Relaxed structures: WSSe on HfSSe

In the stack, the two sheets are strained by up to about 3% to share a cell.

The stack (Hf3S7Se7W4), relaxed in r2SCAN+rVV10:
21
Lattice="6.4328 0 0 3.2164 5.571 0 0 0 23.7403" pbc="T T F"
S 5.361 1.857 7.01
S 8.577 3.715 7.009
S 5.36 5.57 7.009
Hf 0 0 8.386
Hf 3.216 1.857 8.382
Hf 6.433 3.714 8.385
Se 4.285 0.002 9.984
Se 1.076 1.856 9.979
Se 4.287 3.712 9.986
Se 3.526 2.026 13.498
Se 6.739 2.028 13.507
Se 5.138 4.816 13.5
Se 8.355 4.81 13.502
W 0.311 0.17 15.212
W 3.528 0.17 15.211
W 1.919 2.954 15.212
W 5.133 2.957 15.211
S 3.525 2.026 16.749
S 6.741 2.027 16.75
S 5.134 4.813 16.749
S 8.35 4.812 16.749
